Relaxed structures: P21/m MoTe2(001) on P63/mmc Zr(10-10)

3 cells of MoTe2(001) on 4 of Zr(10-10), with [100] along [1-210]; the film is strained by +2.2% and −2.0% in the plane and +0.3% along its normal. The learned potential PET-MAD placed the film on the substrate, for up to three pairs of terminations. DFT then relaxed up to 6 Å on each side of the interface, with the rest of the substrate held and the rest of the film rigid, and the same atoms of each slab alone.

The interface (12 Mo, 24 Te and 40 Zr atoms), relaxed in r2SCAN+rVV10:
76
Lattice="6.4726 0 0 0 10.2802 0 0 0 38.4" pbc="T T F"
Zr 3.22 3.857 6.742
Zr 6.457 3.857 6.742
Zr 3.22 8.998 6.742
Zr 6.457 8.998 6.742
Zr 1.605 1.286 7.628
Zr 4.841 1.286 7.628
Zr 1.605 6.426 7.628
Zr 4.841 6.426 7.628
Zr 1.611 3.86 9.428
Zr 4.847 3.86 9.428
Zr 1.611 9 9.428
Zr 4.847 9 9.428
Zr 3.229 1.29 10.337
Zr 6.466 1.29 10.337
Zr 3.229 6.43 10.337
Zr 6.466 6.43 10.337
Zr 0 3.855 12.194
Zr 3.236 3.855 12.194
Zr 0 8.995 12.194
Zr 3.236 8.995 12.194
Zr 1.618 1.285 13.129
Zr 4.854 1.285 13.129
Zr 1.618 6.425 13.129
Zr 4.854 6.425 13.129
Zr 1.579 8.995 14.926
Zr 4.835 8.995 14.862
Zr 1.635 3.855 15.032
Zr 4.816 3.855 15.088
Zr 0.028 1.328 15.926
Zr 0.027 6.38 15.925
Zr 3.248 1.302 15.962
Zr 3.248 6.407 15.963
Zr 6.279 8.993 17.469
Zr 3.148 8.993 17.611
Zr 2.988 3.853 17.982
Zr 6.259 3.853 18.046
Zr 4.895 1.236 18.627
Zr 4.895 6.469 18.627
Zr 1.49 0.974 18.698
Zr 1.49 6.73 18.698
Te 3.052 8.992 20.475
Te 3.041 2.247 20.684
Te 3.041 5.457 20.683
Te 6.3 3.852 21.148
Te 6.239 0.443 21.182
Te 6.239 7.261 21.182
Mo 2.242 0.381 22.527
Mo 2.242 7.321 22.526
Mo 4.708 2.193 22.743
Mo 2.263 3.853 22.682
Mo 4.708 5.51 22.743
Mo 4.632 8.992 22.654
Te 0.665 8.992 24.092
Te 0.714 2.11 24.155
Te 0.713 5.594 24.156
Te 3.909 0.411 24.619
Te 3.909 7.292 24.618
Te 3.983 3.852 24.735
Te 0.076 0.426 27.754
Te 0.076 3.853 27.754
Te 0.076 7.28 27.754
Te 3.285 2.138 28.364
Te 3.285 5.565 28.364
Te 3.285 8.992 28.364
Mo 0.772 2.137 29.708
Mo 0.772 5.564 29.708
Mo 0.772 8.99 29.708
Mo 4.909 0.42 29.897
Mo 4.909 3.847 29.897
Mo 4.909 7.274 29.897
Te 2.392 0.419 31.267
Te 2.392 3.846 31.267
Te 2.392 7.272 31.267
Te 5.614 2.134 31.849
Te 5.614 5.561 31.849
Te 5.614 8.988 31.849

The strained slab of P21/m MoTe2(001) alone (12 Mo and 24 Te atoms), relaxed in r2SCAN+rVV10:
36
Lattice="6.4726 0 0 0 10.2802 0 0 0 25.6" pbc="T T F"
Te 2.856 2.129 7.176
Te 2.856 5.555 7.176
Te 2.856 8.982 7.177
Te 6.136 0.415 7.748
Te 6.136 3.842 7.749
Te 6.136 7.269 7.748
Mo 2.169 0.416 9.129
Mo 2.17 3.842 9.129
Mo 2.169 7.268 9.129
Mo 4.525 2.127 9.307
Mo 4.525 5.557 9.307
Mo 4.525 8.982 9.307
Te 0.56 2.129 10.674
Te 0.56 5.556 10.674
Te 0.56 8.982 10.673
Te 3.827 0.415 11.26
Te 3.828 3.842 11.259
Te 3.827 7.269 11.26
Te 6.423 0.418 14.214
Te 6.423 3.845 14.214
Te 6.423 7.272 14.214
Te 3.159 2.13 14.824
Te 3.159 5.557 14.824
Te 3.159 8.984 14.824
Mo 0.647 2.129 16.168
Mo 0.647 5.556 16.168
Mo 0.647 8.982 16.168
Mo 4.783 0.412 16.357
Mo 4.783 3.839 16.357
Mo 4.783 7.266 16.357
Te 2.266 0.411 17.728
Te 2.266 3.838 17.728
Te 2.266 7.264 17.728
Te 5.488 2.126 18.309
Te 5.488 5.553 18.309
Te 5.488 8.979 18.309

The strained slab of P21/m MoTe2(001) alone (12 Mo and 24 Te atoms), relaxed in r2SCAN+rVV10:
36
Lattice="6.4726 0 0 0 10.2802 0 0 0 25.6" pbc="T T F"
Te 0.217 2.121 7.183
Te 0.217 5.548 7.183
Te 0.217 8.975 7.183
Te 3.397 0.408 7.753
Te 3.397 3.835 7.752
Te 3.397 7.261 7.753
Mo 0.895 0.407 9.137
Mo 0.895 3.835 9.137
Mo 0.895 7.262 9.137
Mo 5.013 2.123 9.306
Mo 5.013 5.547 9.306
Mo 5.013 8.976 9.306
Te 2.511 2.122 10.677
Te 2.511 5.548 10.678
Te 2.511 8.975 10.678
Te 5.685 0.409 11.264
Te 5.686 3.835 11.264
Te 5.685 7.262 11.263
Te 1.861 0.417 14.208
Te 1.861 3.844 14.208
Te 1.861 7.271 14.208
Te 5.113 2.125 14.823
Te 5.113 5.552 14.823
Te 5.113 8.979 14.823
Mo 1.161 2.128 16.16
Mo 1.161 5.555 16.16
Mo 1.161 8.981 16.16
Mo 3.496 0.413 16.357
Mo 3.496 3.84 16.357
Mo 3.496 7.266 16.357
Te 6.012 0.412 17.721
Te 6.012 3.839 17.721
Te 6.012 7.265 17.721
Te 2.787 2.127 18.308
Te 2.787 5.554 18.308
Te 2.787 8.981 18.308
